Relaxed structures from a DFT study of Si on Ge's site at the I3 (T2) stacking fault on (0001) in Ge (P63/mmc)

They can include metastable forms, forms that only their symmetry keeps from distorting, and reference structures, such as a clean host or a free molecule. Many lattices were held, and may come from another functional. Learned potentials proposed many of the starting structures, and made any amorphous part.

A periodic cell with the fault and a point defect at one site (191 Ge and 1 Si atoms), relaxed in r2SCAN:
192
Lattice="11.9986 -6.9274 0 0 13.8548 0 0 0 26.3789" pbc="T T T"
Ge 6 -3.463 0.022
Ge 9.999 -3.463 0.022
Ge 0.001 0.001 0.022
Ge 4 0.001 0.022
Ge 8 0.001 0.022
Ge 2.001 3.465 0.022
Ge 6 3.465 0.022
Ge 10 3.465 0.022
Ge 0.001 6.928 0.022
Ge 4 6.928 0.022
Ge 8 6.928 0.022
Ge 2 10.392 0.022
Ge 6 -3.463 2.494
Ge 9.999 -3.463 2.494
Ge 0.001 0.001 2.494
Ge 4 0 2.494
Ge 8 0.001 2.494
Ge 2 3.464 2.494
Ge 6 3.464 2.494
Ge 10 3.464 2.494
Ge 0.001 6.928 2.494
Ge 4 6.928 2.494
Ge 8 6.928 2.494
Ge 2 10.391 2.494
Ge 9.999 -5.773 3.325
Ge 3.999 -2.309 3.325
Ge 7.998 -2.309 3.326
Ge 1.999 1.155 3.325
Ge 5.999 1.154 3.325
Ge 9.998 1.154 3.326
Ge -0.001 4.618 3.325
Ge 3.999 4.618 3.325
Ge 7.999 4.618 3.325
Ge 2 8.082 3.326
Ge 5.999 8.081 3.326
Ge 0 11.546 3.326
Ge 10 -5.773 5.798
Ge 3.999 -2.31 5.797
Ge 7.998 -2.308 5.798
Ge 2 1.155 5.797
Ge 5.999 1.154 5.797
Ge 9.997 1.154 5.798
Ge 0 4.618 5.797
Ge 3.999 4.617 5.797
Ge 7.999 4.618 5.797
Ge 2 8.081 5.798
Ge 5.998 8.081 5.798
Ge 0 11.546 5.798
Ge 6 -3.464 6.628
Ge 9.999 -3.463 6.628
Ge 0.003 0.001 6.631
Ge 4 0 6.628
Ge 7.997 0.002 6.633
Ge 2 3.464 6.628
Ge 6 3.464 6.628
Ge 10 3.464 6.628
Ge 0 6.928 6.628
Ge 4 6.925 6.632
Ge 8 6.928 6.628
Ge 2.001 10.391 6.628
Ge 9.999 -3.463 9.102
Ge 0.004 0.002 9.108
Ge 3.999 0 9.102
Ge 7.995 0.002 9.109
Ge 2 3.463 9.102
Ge 5.998 3.463 9.102
Ge 9.999 3.464 9.102
Ge -0.001 6.927 9.102
Ge 3.999 6.922 9.108
Ge 8 6.927 9.102
Ge 2 10.39 9.102
Ge 5.999 10.39 9.102
Ge 9.999 -5.773 9.929
Ge 3.999 -2.31 9.929
Ge 7.997 -2.31 9.93
Ge 2.004 1.156 9.936
Ge 5.993 1.156 9.937
Ge 9.997 1.154 9.93
Ge -0.001 4.617 9.929
Ge 3.998 4.611 9.937
Ge 7.998 4.617 9.929
Ge 1.998 8.08 9.93
Ge 5.999 8.08 9.93
Ge 0 11.545 9.929
Ge 10.006 -5.771 12.382
Ge 4 -2.31 12.382
Ge 7.994 -2.305 12.382
Ge 2.033 1.173 12.393
Ge 5.966 1.173 12.394
Ge 9.993 1.156 12.382
Ge 0 4.619 12.381
Ge 4 4.579 12.394
Ge 8 4.619 12.382
Ge 2.001 8.075 12.382
Ge 5.998 8.075 12.382
Ge 0.005 11.55 12.382
Ge 7.999 -4.619 13.208
Ge 9.997 -1.155 13.208
Ge 2.006 -1.147 13.208
Ge 5.993 -1.147 13.209
Ge 0.01 2.309 13.208
Si 3.999 2.308 13.206
Ge 7.988 2.31 13.209
Ge 2.004 5.763 13.208
Ge 5.995 5.762 13.208
Ge 10 5.773 13.208
Ge -0.001 9.236 13.208
Ge 3.999 9.234 13.208
Ge 3.999 2.309 15.643
Ge 7.999 -4.619 15.685
Ge 2 -1.155 15.685
Ge 5.998 -1.154 15.685
Ge 9.998 -1.155 15.686
Ge 0 2.309 15.685
Ge 7.998 2.309 15.685
Ge 2 5.772 15.685
Ge 5.999 5.772 15.685
Ge 9.999 5.772 15.685
Ge 0 9.236 15.685
Ge 3.999 9.236 15.686
Ge 10 -5.773 16.512
Ge 4 -2.309 16.513
Ge 7.999 -2.309 16.512
Ge 2.006 1.158 16.504
Ge 5.994 1.158 16.504
Ge 9.999 1.155 16.512
Ge 0.001 4.618 16.512
Ge 4 4.612 16.504
Ge 8 4.618 16.512
Ge 2 8.082 16.512
Ge 6 8.082 16.512
Ge 0.001 11.546 16.512
Ge 9.998 -5.773 18.964
Ge 3.999 -2.31 18.965
Ge 7.997 -2.31 18.965
Ge 2.003 1.156 18.959
Ge 5.994 1.156 18.959
Ge 9.998 1.154 18.965
Ge -0.001 4.618 18.965
Ge 3.999 4.613 18.959
Ge 7.998 4.618 18.965
Ge 1.998 8.081 18.964
Ge 5.999 8.081 18.965
Ge 0 11.545 18.964
Ge 5.999 -3.464 19.792
Ge 9.999 -3.463 19.792
Ge 0.003 0.002 19.787
Ge 3.999 0 19.791
Ge 7.996 0.002 19.788
Ge 2 3.464 19.791
Ge 5.999 3.464 19.791
Ge 9.999 3.464 19.792
Ge -0.001 6.927 19.792
Ge 3.999 6.924 19.788
Ge 8 6.927 19.792
Ge 2 10.391 19.792
Ge 6 -3.463 22.267
Ge 10 -3.463 22.266
Ge 0.003 0.002 22.263
Ge 4.001 0.001 22.266
Ge 7.999 0.001 22.263
Ge 2.001 3.464 22.266
Ge 6 3.464 22.266
Ge 10 3.465 22.266
Ge 0.001 6.928 22.267
Ge 4 6.927 22.263
Ge 8 6.928 22.266
Ge 2.001 10.392 22.266
Ge 10 -5.773 23.096
Ge 4 -2.309 23.098
Ge 7.999 -2.308 23.097
Ge 2 1.155 23.098
Ge 5.999 1.155 23.098
Ge 9.998 1.155 23.097
Ge 0 4.619 23.097
Ge 4 4.618 23.098
Ge 7.999 4.619 23.097
Ge 2 8.082 23.097
Ge 5.999 8.081 23.097
Ge 0 11.547 23.096
Ge 9.999 -5.773 25.569
Ge 3.999 -2.309 25.57
Ge 7.999 -2.309 25.569
Ge 2 1.155 25.57
Ge 5.999 1.155 25.57
Ge 9.998 1.155 25.569
Ge 0 4.619 25.57
Ge 3.999 4.619 25.57
Ge 7.999 4.619 25.57
Ge 2 8.082 25.569
Ge 5.999 8.082 25.569
Ge 0 11.546 25.569

A periodic cell with the fault and a point defect at one site (191 Ge and 1 Si atoms), relaxed in r2SCAN:
192
Lattice="11.9986 -6.9274 0 0 13.8548 0 0 0 26.3789" pbc="T T T"
Ge 6 -3.464 0.022
Ge 9.999 -3.464 0.023
Ge 0 0 0.022
Ge 4 0 0.021
Ge 7.999 0 0.023
Ge 2 3.463 0.022
Ge 6 3.463 0.023
Ge 10 3.463 0.023
Ge 0.001 6.927 0.023
Ge 4 6.927 0.023
Ge 8 6.927 0.023
Ge 2 10.391 0.023
Ge 6 -3.464 2.494
Ge 10 -3.464 2.495
Ge 0.001 0 2.493
Ge 4.001 0 2.493
Ge 7.999 0 2.495
Ge 2.001 3.463 2.494
Ge 6 3.463 2.496
Ge 10 3.464 2.495
Ge 0.001 6.927 2.495
Ge 4 6.927 2.495
Ge 8 6.927 2.495
Ge 2 10.391 2.495
Ge 10 -5.774 3.327
Ge 3.999 -2.309 3.326
Ge 7.999 -2.31 3.325
Ge 2 1.154 3.324
Ge 5.998 1.153 3.327
Ge 9.999 1.154 3.326
Ge 0.001 4.617 3.327
Ge 3.999 4.617 3.327
Ge 7.999 4.617 3.326
Ge 2 8.081 3.326
Ge 5.999 8.081 3.325
Ge 0 11.546 3.327
Ge 10.001 -5.774 5.8
Ge 3.999 -2.308 5.799
Ge 8 -2.309 5.797
Ge 2.001 1.154 5.796
Ge 5.998 1.154 5.8
Ge 9.999 1.154 5.798
Ge 0.002 4.616 5.8
Ge 3.999 4.617 5.8
Ge 8 4.618 5.798
Ge 2 8.081 5.797
Ge 5.999 8.082 5.797
Ge 0 11.547 5.8
Ge 6 -3.463 6.627
Ge 10 -3.464 6.629
Ge 0.005 0.002 6.634
Ge 3.998 0.002 6.635
Ge 8 0 6.629
Ge 2.001 3.46 6.635
Ge 6.001 3.464 6.629
Ge 10 3.464 6.629
Ge 0.001 6.927 6.629
Ge 4.001 6.927 6.629
Ge 8 6.928 6.628
Ge 2.001 10.391 6.629
Ge 6 -3.464 9.102
Ge 10 -3.465 9.102
Ge 0.007 0.003 9.111
Ge 3.995 0.003 9.111
Ge 7.999 -0.001 9.103
Ge 2 3.457 9.111
Ge 5.999 3.463 9.103
Ge 9.999 3.463 9.103
Ge 0 6.927 9.103
Ge 3.999 6.927 9.103
Ge 7.999 6.927 9.102
Ge 2 10.392 9.102
Ge 4 -2.31 9.929
Ge 8 -2.311 9.929
Ge 5.998 1.153 9.929
Ge 9.999 1.154 9.93
Ge 0.001 4.618 9.929
Ge 3.998 4.617 9.93
Ge 7.998 4.617 9.929
Ge 1.999 8.082 9.929
Ge 5.999 8.081 9.929
Ge 9.999 8.08 9.929
Ge -0.001 11.545 9.929
Ge 2 1.154 9.971
Ge 10.009 -5.773 12.381
Ge 3.996 -2.301 12.381
Ge 8.001 -2.309 12.381
Si 2 1.155 12.382
Ge 5.992 1.155 12.381
Ge 10 1.154 12.383
Ge 0.006 4.61 12.381
Ge 3.996 4.611 12.382
Ge 7.999 4.617 12.382
Ge 2.001 8.084 12.381
Ge 6.001 8.083 12.382
Ge 0.006 11.554 12.381
Ge 8.006 -4.619 13.208
Ge 6 -1.155 13.206
Ge 10.003 -1.16 13.208
Ge 2 -1.117 13.193
Ge 0.032 2.29 13.193
Ge 3.967 2.29 13.193
Ge 7.994 2.307 13.208
Ge 1.999 5.774 13.206
Ge 5.996 5.769 13.208
Ge 9.998 5.772 13.206
Ge 0.002 9.242 13.208
Ge 3.998 9.242 13.208
Ge 8.001 -4.619 15.685
Ge 6 -1.155 15.683
Ge 10 -1.156 15.685
Ge 2 -1.148 15.675
Ge 0.008 2.305 15.675
Ge 3.994 2.306 15.674
Ge 7.999 2.31 15.685
Ge 2.001 5.773 15.683
Ge 5.999 5.773 15.684
Ge 9.999 5.772 15.683
Ge 0 9.237 15.685
Ge 3.999 9.237 15.684
Ge 10.004 -5.772 16.507
Ge 3.999 -2.306 16.507
Ge 8 -2.309 16.512
Ge 2.002 1.155 16.517
Ge 5.998 1.156 16.507
Ge 9.999 1.154 16.511
Ge 0.003 4.615 16.507
Ge 4 4.616 16.508
Ge 8 4.619 16.512
Ge 2 8.082 16.512
Ge 6 8.083 16.511
Ge 0.004 11.548 16.507
Ge 10 -5.773 18.961
Ge 3.998 -2.309 18.961
Ge 7.998 -2.31 18.964
Ge 2 1.154 18.968
Ge 5.997 1.155 18.961
Ge 9.999 1.154 18.964
Ge 0 4.616 18.961
Ge 3.999 4.616 18.962
Ge 7.999 4.618 18.965
Ge 1.999 8.081 18.964
Ge 5.999 8.081 18.964
Ge 0.001 11.546 18.962
Ge 5.999 -3.463 19.79
Ge 10 -3.464 19.791
Ge 0.001 0 19.792
Ge 4.001 -0.001 19.792
Ge 7.998 0.001 19.79
Ge 2.001 3.463 19.792
Ge 6 3.463 19.792
Ge 10.001 3.464 19.791
Ge 0 6.925 19.79
Ge 4 6.926 19.791
Ge 8.001 6.928 19.79
Ge 2 10.391 19.791
Ge 6 -3.464 22.265
Ge 10 -3.464 22.266
Ge 0 -0.001 22.266
Ge 4.001 0 22.266
Ge 8 0 22.265
Ge 2.001 3.464 22.266
Ge 6 3.464 22.266
Ge 10 3.464 22.265
Ge 0.001 6.927 22.266
Ge 4.001 6.927 22.266
Ge 8 6.927 22.265
Ge 2.001 10.391 22.266
Ge 9.999 -5.773 23.098
Ge 4 -2.31 23.098
Ge 7.999 -2.31 23.097
Ge 2 1.154 23.096
Ge 5.999 1.154 23.098
Ge 9.999 1.154 23.098
Ge 0 4.618 23.098
Ge 3.999 4.618 23.098
Ge 7.999 4.618 23.098
Ge 2 8.082 23.097
Ge 6 8.081 23.097
Ge 0 11.545 23.098
Ge 9.998 -5.773 25.57
Ge 7.999 -2.31 25.57
Ge 1.999 1.154 25.569
Ge 5.999 1.154 25.57
Ge 9.998 1.154 25.57
Ge -0.001 4.618 25.57
Ge 3.999 4.617 25.57
Ge 7.999 4.617 25.57
Ge 2 8.081 25.57
Ge 5.999 8.081 25.57
Ge 0 11.544 25.57
Ge 3.999 11.545 25.569

A periodic cell with the fault and a point defect at one site (191 Ge and 1 Si atoms), relaxed in r2SCAN:
192
Lattice="11.9986 -6.9274 0 0 13.8548 0 0 0 26.3789" pbc="T T T"
Ge 6 -3.464 0.023
Ge 10 -3.464 0.024
Ge 0.001 0 0.021
Ge 4.001 0 0.021
Ge 8 0 0.023
Ge 2.001 3.464 0.021
Ge 6 3.464 0.024
Ge 10 3.464 0.023
Ge 0.001 6.927 0.023
Ge 4.001 6.927 0.023
Ge 8 6.928 0.023
Ge 2.001 10.391 0.024
Ge 5.999 -3.463 2.496
Ge 10 -3.464 2.496
Ge 0.001 0 2.492
Ge 4 0 2.492
Ge 7.999 0.001 2.496
Ge 2.001 3.464 2.492
Ge 5.999 3.463 2.496
Ge 10 3.464 2.495
Ge 0.001 6.927 2.495
Ge 4.001 6.927 2.495
Ge 8.001 6.928 2.495
Ge 2 10.392 2.496
Ge 10 -5.774 3.328
Ge 3.999 -2.308 3.328
Ge 7.999 -2.309 3.326
Ge 1.999 1.154 3.32
Ge 5.997 1.153 3.328
Ge 9.999 1.154 3.325
Ge 0.001 4.617 3.328
Ge 3.998 4.617 3.328
Ge 7.999 4.618 3.325
Ge 2 8.082 3.325
Ge 5.999 8.082 3.326
Ge 0 11.547 3.328
Ge 10.002 -5.773 5.801
Ge 3.999 -2.306 5.801
Ge 8 -2.309 5.797
Ge 2 1.154 5.789
Ge 5.996 1.154 5.801
Ge 9.999 1.155 5.797
Ge 0.002 4.616 5.801
Ge 3.998 4.616 5.801
Ge 8 4.618 5.797
Ge 2 8.082 5.797
Ge 6 8.082 5.798
Ge 0.001 11.548 5.801
Ge 6 -3.462 6.627
Ge 10 -3.463 6.63
Ge 0.007 0.004 6.636
Ge 3.995 0.004 6.636
Ge 7.999 0.001 6.628
Ge 2.001 3.457 6.636
Ge 6.001 3.465 6.629
Ge 10.001 3.465 6.628
Ge 0.002 6.927 6.627
Ge 4 6.927 6.628
Ge 8.001 6.928 6.628
Ge 2.001 10.391 6.63
Ge 5.996 -3.459 9.101
Ge 9.999 -3.463 9.103
Ge 0.034 0.019 9.115
Ge 3.967 0.019 9.115
Ge 7.993 0.001 9.102
Ge 2 3.425 9.115
Ge 6.001 3.465 9.103
Ge 10.004 3.469 9.102
Ge 0.002 6.922 9.101
Ge 3.998 6.921 9.102
Ge 8.006 6.93 9.101
Ge 2.001 10.39 9.103
Ge 10.009 -5.773 9.928
Ge 3.995 -2.301 9.929
Ge 7.998 -2.309 9.929
Si 2 1.154 9.927
Ge 5.989 1.155 9.929
Ge 9.999 1.154 9.927
Ge 0.005 4.609 9.928
Ge 3.995 4.609 9.929
Ge 8 4.619 9.929
Ge 1.999 8.08 9.929
Ge 5.999 8.082 9.927
Ge 0.005 11.554 9.928
Ge 2.001 1.155 12.338
Ge 10 -5.772 12.38
Ge 4 -2.309 12.381
Ge 7.999 -2.308 12.381
Ge 6 1.156 12.381
Ge 10 1.155 12.38
Ge 0 4.618 12.381
Ge 4.001 4.618 12.381
Ge 8.001 4.619 12.381
Ge 2.001 8.081 12.381
Ge 6 8.082 12.38
Ge 0.002 11.546 12.38
Ge 7.999 -4.618 13.207
Ge 5.999 -1.154 13.208
Ge 9.999 -1.155 13.207
Ge 2 -1.148 13.199
Ge 0.006 2.306 13.199
Ge 3.994 2.306 13.199
Ge 7.999 2.31 13.208
Ge 2 5.772 13.208
Ge 6 5.773 13.208
Ge 10 5.773 13.207
Ge 0 9.236 13.208
Ge 3.999 9.236 13.208
Ge 8 -4.619 15.684
Ge 2 -1.151 15.678
Ge 5.999 -1.155 15.684
Ge 9.999 -1.155 15.684
Ge 0.004 2.307 15.678
Ge 3.996 2.306 15.678
Ge 7.999 2.308 15.685
Ge 2 5.772 15.684
Ge 5.999 5.772 15.685
Ge 9.999 5.772 15.684
Ge 0 9.237 15.685
Ge 4 9.237 15.685
Ge 10.002 -5.772 16.509
Ge 3.999 -2.308 16.509
Ge 8 -2.309 16.512
Ge 2 1.155 16.513
Ge 5.998 1.156 16.509
Ge 10 1.155 16.512
Ge 0.001 4.616 16.509
Ge 4 4.616 16.509
Ge 8 4.618 16.512
Ge 2.001 8.082 16.512
Ge 6 8.082 16.512
Ge 0.003 11.547 16.509
Ge 9.999 -5.773 18.963
Ge 3.998 -2.309 18.963
Ge 7.998 -2.31 18.965
Ge 1.999 1.154 18.966
Ge 5.998 1.154 18.963
Ge 9.998 1.154 18.965
Ge -0.001 4.616 18.963
Ge 3.999 4.616 18.963
Ge 7.999 4.617 18.965
Ge 1.999 8.081 18.965
Ge 5.999 8.081 18.965
Ge 0.001 11.545 18.963
Ge 5.999 -3.464 19.791
Ge 9.999 -3.464 19.792
Ge 0 0 19.792
Ge 4 0 19.792
Ge 7.999 0 19.791
Ge 2 3.463 19.792
Ge 6 3.463 19.792
Ge 10 3.464 19.791
Ge 0 6.926 19.791
Ge 4 6.926 19.791
Ge 8 6.927 19.791
Ge 2 10.391 19.792
Ge 6 -3.464 22.266
Ge 10 -3.463 22.267
Ge 0.001 0 22.267
Ge 4.001 0 22.267
Ge 8 0 22.266
Ge 2.001 3.464 22.267
Ge 6.001 3.464 22.267
Ge 10 3.464 22.266
Ge 0.001 6.927 22.266
Ge 4.001 6.927 22.266
Ge 8 6.928 22.266
Ge 2.001 10.391 22.267
Ge 9.999 -5.773 23.098
Ge 4 -2.31 23.098
Ge 7.999 -2.309 23.098
Ge 2 1.154 23.098
Ge 6 1.154 23.098
Ge 9.999 1.154 23.098
Ge 0 4.618 23.098
Ge 4 4.618 23.098
Ge 8 4.618 23.098
Ge 2 8.081 23.098
Ge 5.999 8.081 23.098
Ge 0 11.545 23.098
Ge 9.999 -5.773 25.57
Ge 3.999 -2.31 25.57
Ge 7.999 -2.31 25.571
Ge 2 1.154 25.57
Ge 5.999 1.154 25.57
Ge 9.999 1.154 25.57
Ge 0 4.618 25.57
Ge 4 4.618 25.57
Ge 7.999 4.618 25.571
Ge 2 8.082 25.571
Ge 5.999 8.081 25.57
Ge 0 11.545 25.57

A periodic cell with the fault and a point defect at one site (191 Ge and 1 Si atoms), relaxed in r2SCAN:
192
Lattice="11.9986 -6.9274 0 0 13.8548 0 0 0 26.3789" pbc="T T T"
Ge 6 -3.463 0.022
Ge 9.999 -3.464 0.024
Ge 0 0 0.021
Ge 3.999 0.001 0.024
Ge 7.999 0 0.023
Ge 2 3.463 0.025
Ge 6 3.464 0.023
Ge 10 3.465 0.024
Ge 0.001 6.928 0.022
Ge 4 6.928 0.023
Ge 8 6.928 0.024
Ge 1.999 10.392 0.024
Ge 6.001 -3.463 2.494
Ge 10 -3.465 2.496
Ge 0.001 0.001 2.493
Ge 3.998 0.001 2.497
Ge 8 0.001 2.494
Ge 2 3.462 2.497
Ge 6 3.464 2.494
Ge 10.001 3.465 2.497
Ge 0.001 6.928 2.494
Ge 4 6.928 2.494
Ge 8.002 6.929 2.497
Ge 1.999 10.393 2.497
Ge 10.002 -5.775 3.331
Ge 4 -2.31 3.325
Ge 7.999 -2.309 3.325
Ge 1.996 1.153 3.331
Ge 5.998 1.154 3.326
Ge 9.998 1.155 3.325
Ge 0 4.619 3.325
Ge 3.999 4.618 3.326
Ge 7.998 4.618 3.325
Ge 1.999 8.082 3.325
Ge 5.999 8.082 3.325
Ge 0 11.55 3.331
Ge 10.005 -5.776 5.805
Ge 3.999 -2.309 5.797
Ge 7.999 -2.31 5.796
Ge 1.995 1.152 5.805
Ge 5.999 1.154 5.797
Ge 9.999 1.155 5.797
Ge 0 4.618 5.797
Ge 3.999 4.618 5.797
Ge 7.999 4.618 5.796
Ge 1.999 8.083 5.797
Ge 5.999 8.082 5.796
Ge 0 11.552 5.805
Ge 6 -3.463 6.627
Ge 10 -3.464 6.628
Ge 4 0 6.628
Ge 8 0 6.628
Ge 2 3.464 6.628
Ge 6 3.464 6.628
Ge 10 3.465 6.628
Ge 0.001 6.928 6.628
Ge 4 6.928 6.627
Ge 8 6.928 6.627
Ge 2 10.393 6.628
Ge 0.002 0 6.669
Ge 6.001 -3.465 9.101
Ge 10.004 -3.473 9.101
Si -0.001 0 9.103
Ge 3.99 -0.001 9.102
Ge 7.999 0 9.102
Ge 1.994 3.456 9.102
Ge 5.998 3.463 9.102
Ge 10.004 3.473 9.101
Ge 0 6.929 9.102
Ge 4 6.927 9.101
Ge 8.01 6.927 9.101
Ge 1.995 10.4 9.102
Ge 10.032 -5.793 9.915
Ge 4 -2.31 9.928
Ge 8.003 -2.314 9.927
Ge 1.966 1.135 9.914
Ge 5.993 1.152 9.927
Ge 10 1.161 9.927
Ge -0.001 4.618 9.928
Ge 3.994 4.614 9.928
Ge 7.998 4.617 9.928
Ge 1.999 8.087 9.927
Ge 6.006 8.079 9.927
Ge -0.001 11.584 9.915
Ge 10.006 -5.776 12.372
Ge 4.001 -2.309 12.38
Ge 8.002 -2.31 12.379
Ge 1.996 1.152 12.372
Ge 5.999 1.154 12.38
Ge 10 1.156 12.38
Ge 0.001 4.619 12.38
Ge 3.999 4.619 12.38
Ge 8 4.619 12.38
Ge 2.001 8.084 12.38
Ge 6.002 8.082 12.379
Ge 0.002 11.552 12.372
Ge 8.004 -4.621 13.201
Ge 2 -1.155 13.207
Ge 6 -1.156 13.207
Ge 10 -1.154 13.207
Ge 0.001 2.309 13.207
Ge 3.996 2.307 13.201
Ge 7.998 2.309 13.207
Ge 1.999 5.774 13.208
Ge 5.999 5.772 13.207
Ge 10 5.773 13.207
Ge 0 9.242 13.201
Ge 4.001 9.236 13.207
Ge 8.002 -4.619 15.68
Ge 2 -1.155 15.684
Ge 6 -1.155 15.684
Ge 10 -1.154 15.685
Ge 0.001 2.309 15.684
Ge 3.998 2.308 15.68
Ge 7.999 2.309 15.685
Ge 2 5.773 15.685
Ge 6 5.773 15.684
Ge 9.999 5.773 15.684
Ge 0 9.239 15.68
Ge 4 9.236 15.684
Ge 10.001 -5.773 16.511
Ge 4.001 -2.309 16.512
Ge 8.001 -2.31 16.51
Ge 2.001 1.155 16.512
Ge 5.999 1.155 16.511
Ge 10.001 1.156 16.511
Ge 0.002 4.619 16.512
Ge 4.001 4.618 16.511
Ge 8 4.619 16.512
Ge 2 8.084 16.511
Ge 6.002 8.083 16.51
Ge 0.001 11.547 16.512
Ge 9.998 -5.773 18.964
Ge 3.999 -2.31 18.965
Ge 7.998 -2.31 18.964
Ge 1.999 1.154 18.965
Ge 5.998 1.154 18.964
Ge 9.999 1.154 18.964
Ge 0 4.618 18.965
Ge 3.999 4.617 18.964
Ge 7.998 4.617 18.965
Ge 1.999 8.082 18.964
Ge 5.999 8.082 18.964
Ge -0.001 11.545 18.965
Ge 6 -3.464 19.792
Ge 9.999 -3.464 19.791
Ge 0 0 19.792
Ge 4 0 19.792
Ge 7.999 0 19.791
Ge 2 3.464 19.793
Ge 6 3.464 19.793
Ge 9.999 3.464 19.792
Ge 0 6.927 19.793
Ge 4 6.928 19.791
Ge 7.999 6.927 19.791
Ge 2 10.391 19.792
Ge 6 -3.463 22.267
Ge 9.999 -3.463 22.266
Ge 0 0 22.266
Ge 4 0 22.267
Ge 8 0.001 22.266
Ge 2 3.464 22.267
Ge 6 3.464 22.268
Ge 9.999 3.464 22.267
Ge 0.001 6.928 22.268
Ge 4 6.927 22.266
Ge 8 6.927 22.266
Ge 2.001 10.391 22.266
Ge 9.998 -5.773 23.097
Ge 3.999 -2.309 23.099
Ge 7.999 -2.309 23.098
Ge 1.999 1.154 23.098
Ge 5.999 1.154 23.099
Ge 9.998 1.155 23.099
Ge -0.001 4.618 23.099
Ge 3.999 4.618 23.099
Ge 7.999 4.618 23.099
Ge 2 8.082 23.098
Ge 5.999 8.081 23.098
Ge 0 11.545 23.098
Ge 9.998 -5.773 25.569
Ge 3.998 -2.309 25.571
Ge 7.999 -2.309 25.57
Ge 1.999 1.154 25.57
Ge 5.998 1.154 25.571
Ge 9.998 1.155 25.571
Ge -0.001 4.617 25.571
Ge 3.999 4.618 25.571
Ge 7.999 4.618 25.571
Ge 1.999 8.082 25.571
Ge 5.999 8.082 25.57
Ge -0.001 11.545 25.57
